Relaxed structures: In0.4375Ga0.5625As0.1875P0.8125/In0.125Al0.875As0.125P0.875 on GaAs(001)

Each layer is strained to the substrate's lattice, and an alloy is one quasirandom cell.

A superlattice of the two layers (Al21As7Ga13In14P41), relaxed in r2SCAN:
96
Lattice="7.9917 0 0 0 7.9917 0 0 0 33.3276" pbc="T T T"
Ga 4.061 7.986 0.684
In 7.924 7.985 0.71
In 4.03 4.005 0.817
In 7.951 4.015 0.785
As 2.105 7.913 2.125
P 5.878 0.012 2.215
P 1.987 4.085 2.281
P 5.997 3.979 2.382
Ga 5.95 1.953 3.643
Ga 2.032 6 3.627
Ga 5.959 6.032 3.581
In 2.023 1.995 3.68
P 7.974 6.097 4.862
P 7.87 1.891 5.02
P 4.016 5.995 4.971
P 4.104 2 5.127
Ga 7.923 7.934 6.337
In 7.931 4.048 6.366
Ga 4.062 4.052 6.37
Ga 4.056 7.94 6.358
As 1.991 7.905 7.688
P 5.994 7.883 7.719
As 2.106 4.083 7.818
P 5.885 4.104 7.839
In 5.958 1.963 9.195
Ga 5.963 6.032 9.185
In 2.033 1.949 9.289
Ga 2.031 6.045 9.258
P 7.963 6.002 10.484
P 4.032 6.12 10.598
P 7.963 2.01 10.705
P 4.027 1.876 10.817
In 4.019 4.058 12.091
In 7.96 4.074 12.134
In 7.918 7.934 12.121
Ga 4.067 7.931 12.151
P 2.016 4.116 13.597
As 2.083 7.865 13.564
P 5.964 4.015 13.68
P 5.903 7.961 13.666
In 2.029 2.032 15.002
Ga 5.952 2.009 14.972
Ga 5.957 5.972 15.01
Ga 2.035 5.945 15.053
P 7.874 2.092 16.339
P 7.977 5.894 16.293
P 4.015 5.973 16.416
P 4.106 2.006 16.462
Al 7.954 4.001 17.731
Al 4.064 7.979 17.728
In 7.932 7.977 17.721
Al 4.029 3.998 17.772
P 1.988 3.983 19.05
As 2.095 0.01 19.147
P 6 4.009 19.127
P 5.897 7.978 19.211
Al 2.006 5.931 20.436
Al 5.977 2.014 20.466
Al 2.01 2.058 20.473
Al 5.979 5.976 20.486
P 0 2.003 21.773
P 3.994 2.014 21.811
P 0.023 5.987 21.758
P 3.969 5.973 21.782
Al 0.019 4.002 23.088
Al 3.98 4.009 23.109
Al 0.025 7.984 23.085
Al 3.972 7.974 23.104
P 5.996 4.086 24.343
P 2.002 3.986 24.441
P 6.005 7.902 24.369
P 1.988 0.008 24.466
Al 2.008 2.014 25.804
In 5.983 2.019 25.792
Al 1.97 5.977 25.765
Al 6.027 5.972 25.752
P 7.991 5.88 27.093
P 3.9 2.005 27.244
P 0.1 2.107 27.181
As 4.003 5.988 27.159
In 7.98 7.971 28.528
Al 4.018 0.027 28.55
Al 0.023 4.01 28.576
Al 3.978 3.972 28.58
P 5.983 3.987 29.886
P 5.902 0.014 29.966
P 2.014 4.009 29.952
As 2.096 7.984 30.025
Al 5.961 5.98 31.226
Al 5.97 2.018 31.261
Al 2.022 2.05 31.33
Al 2.032 5.945 31.346
P 7.972 2.029 32.544
P 7.952 5.972 32.514
P 4.018 1.952 32.647
P 4.042 6.043 32.635
